Relaxed structures from a DFT study of the reaction Si2H5* → SiH* + SiH4(g) (elimination from an adsorbed fragment; the group's SiH3 leaves with one of its own H atoms) at two bonded surface atoms (Si-Si2H5 and Si-H) on otherwise H-covered Si(110)

They can include metastable forms and reference structures, such as a clean host or a free molecule. Learned potentials proposed many of the starting structures, and made any amorphous part.

A slab (H28Si62), relaxed in r2SCAN+rVV10 with the first 24 atoms held:
90
Lattice="11.5311 0 0 0 10.8716 0 0 0 27.5" pbc="T T F"
H 0 0.499 6
H 3.844 0.499 6
H 7.687 0.499 6
H 1.922 3.578 6
H 5.766 3.578 6
H 9.609 3.578 6
H 0 5.934 6
H 3.844 5.934 6
H 7.687 5.934 6
H 1.922 9.014 6
H 5.766 9.014 6
H 9.609 9.014 6
Si 0 1.359 7.217
Si 3.844 1.359 7.217
Si 7.687 1.359 7.217
Si 1.922 2.718 7.217
Si 5.766 2.718 7.217
Si 9.609 2.718 7.217
Si 0 6.795 7.217
Si 3.844 6.795 7.217
Si 7.687 6.795 7.217
Si 1.922 8.154 7.217
Si 5.766 8.154 7.217
Si 9.609 8.154 7.217
Si 0.003 0 9.13
Si 3.847 0.002 9.13
Si 7.686 0.001 9.128
Si 1.925 4.078 9.127
Si 5.766 4.074 9.14
Si 9.609 4.077 9.13
Si 0.001 5.432 9.128
Si 3.847 5.435 9.13
Si 7.687 5.433 9.128
Si 1.923 9.513 9.13
Si 5.767 9.512 9.131
Si 9.609 9.513 9.129
Si 0.005 1.367 11.043
Si 7.687 1.364 11.045
Si 1.928 2.723 11.049
Si 9.611 2.721 11.049
Si 0 6.788 11.047
Si 7.688 6.79 11.049
Si 1.921 8.147 11.046
Si 5.768 8.15 11.048
Si 9.612 8.15 11.044
Si 3.849 1.36 11.051
Si 5.767 2.726 11.076
Si 3.846 6.791 11.051
Si 0.005 0.01 12.96
Si 1.924 4.076 12.972
Si 5.766 4.085 13.014
Si 9.61 4.076 12.975
Si 0.002 5.436 12.972
Si 3.843 5.441 12.98
Si 7.693 5.442 12.977
Si 1.918 9.51 12.96
Si 5.771 9.505 12.968
Si 9.62 9.522 12.951
Si 3.843 10.857 12.957
Si 7.691 10.867 12.951
Si 3.842 1.344 14.864
Si 0 1.365 14.879
Si 7.684 1.352 14.862
Si 1.926 2.701 14.876
Si 5.76 2.695 14.924
Si 9.603 2.702 14.882
Si 0.006 6.811 14.878
Si 3.845 6.819 14.884
Si 7.718 6.83 14.873
Si 5.778 8.149 14.89
Si 1.923 8.158 14.878
Si 9.63 8.174 14.866
H 0.002 0.483 16.086
H 3.836 0.478 16.084
H 7.692 0.461 16.062
H 1.926 3.575 16.088
H 9.59 3.575 16.097
H 3.821 5.948 16.098
H 11.527 5.944 16.095
H 7.777 5.966 16.087
H 1.915 9.037 16.087
H 5.78 9.031 16.097
H 9.63 9.048 16.079
Si 5.602 3.598 17.094
H 6.239 4.927 17.274
H 4.161 3.732 17.443
H 6.037 0.715 18.369
H 8.059 2.031 18.361
Si 6.591 2.077 18.574
H 6.329 2.493 19.977

A slab (H24Si61), relaxed in r2SCAN+rVV10 with the first 24 atoms held:
85
Lattice="11.5311 0 0 0 10.8716 0 0 0 27.5" pbc="T T F"
H 0 0.499 6
H 3.844 0.499 6
H 7.687 0.499 6
H 1.922 3.578 6
H 5.766 3.578 6
H 9.609 3.578 6
H 0 5.934 6
H 3.844 5.934 6
H 7.687 5.934 6
H 1.922 9.014 6
H 5.766 9.014 6
H 9.609 9.014 6
Si 0 1.359 7.217
Si 3.844 1.359 7.217
Si 7.687 1.359 7.217
Si 1.922 2.718 7.217
Si 5.766 2.718 7.217
Si 9.609 2.718 7.217
Si 0 6.795 7.217
Si 3.844 6.795 7.217
Si 7.687 6.795 7.217
Si 1.922 8.154 7.217
Si 5.766 8.154 7.217
Si 9.609 8.154 7.217
Si 7.689 0 9.136
Si 1.921 4.08 9.129
Si 5.767 4.076 9.125
Si 9.611 4.07 9.136
Si 3.846 5.433 9.118
Si 7.69 5.434 9.13
Si 11.526 5.44 9.135
Si 1.92 9.516 9.131
Si 5.768 9.515 9.132
Si 9.608 9.515 9.128
Si 3.844 10.868 9.129
Si 11.53 10.87 9.128
Si 1.928 2.707 11.036
Si 5.771 2.706 11.033
Si 3.841 6.817 11.015
Si 7.688 6.8 11.045
Si 0.014 1.345 11.053
Si 3.848 1.343 11.054
Si 7.686 1.351 11.064
Si 9.616 2.702 11.057
Si 11.516 6.81 11.052
Si 1.913 8.158 11.052
Si 5.773 8.165 11.059
Si 9.594 8.18 11.061
Si 1.91 4.067 12.948
Si 5.767 4.072 12.935
Si 3.849 5.4 12.875
Si 7.652 0.065 13.043
Si 9.609 4.074 12.965
Si 7.692 5.435 12.956
Si 11.53 5.436 12.957
Si 1.943 9.472 13.005
Si 5.771 9.506 13.002
Si 9.593 9.568 12.975
Si 0.017 10.861 12.982
Si 3.843 10.858 12.986
Si 3.936 6.706 14.794
Si 3.831 1.396 14.859
Si 11.492 1.371 14.878
Si 7.574 1.516 14.944
Si 1.886 2.705 14.862
Si 9.58 2.738 14.896
Si 0.016 6.783 14.88
Si 7.78 6.804 14.864
Si 1.987 8.048 14.916
Si 5.823 8.091 14.902
Si 9.663 8.183 14.855
Si 5.629 2.901 14.96
H 3.89 5.569 15.995
H 3.843 0.548 16.092
H 11.514 0.504 16.096
H 1.883 3.597 16.062
H 9.658 3.637 16.088
H 11.488 5.909 16.091
H 7.894 5.951 16.077
H 2.04 8.904 16.139
H 5.74 8.931 16.135
H 9.644 9.025 16.09
H 7.575 0.635 16.153
Si 4.87 4.354 16.771
H 6.068 5.272 16.829
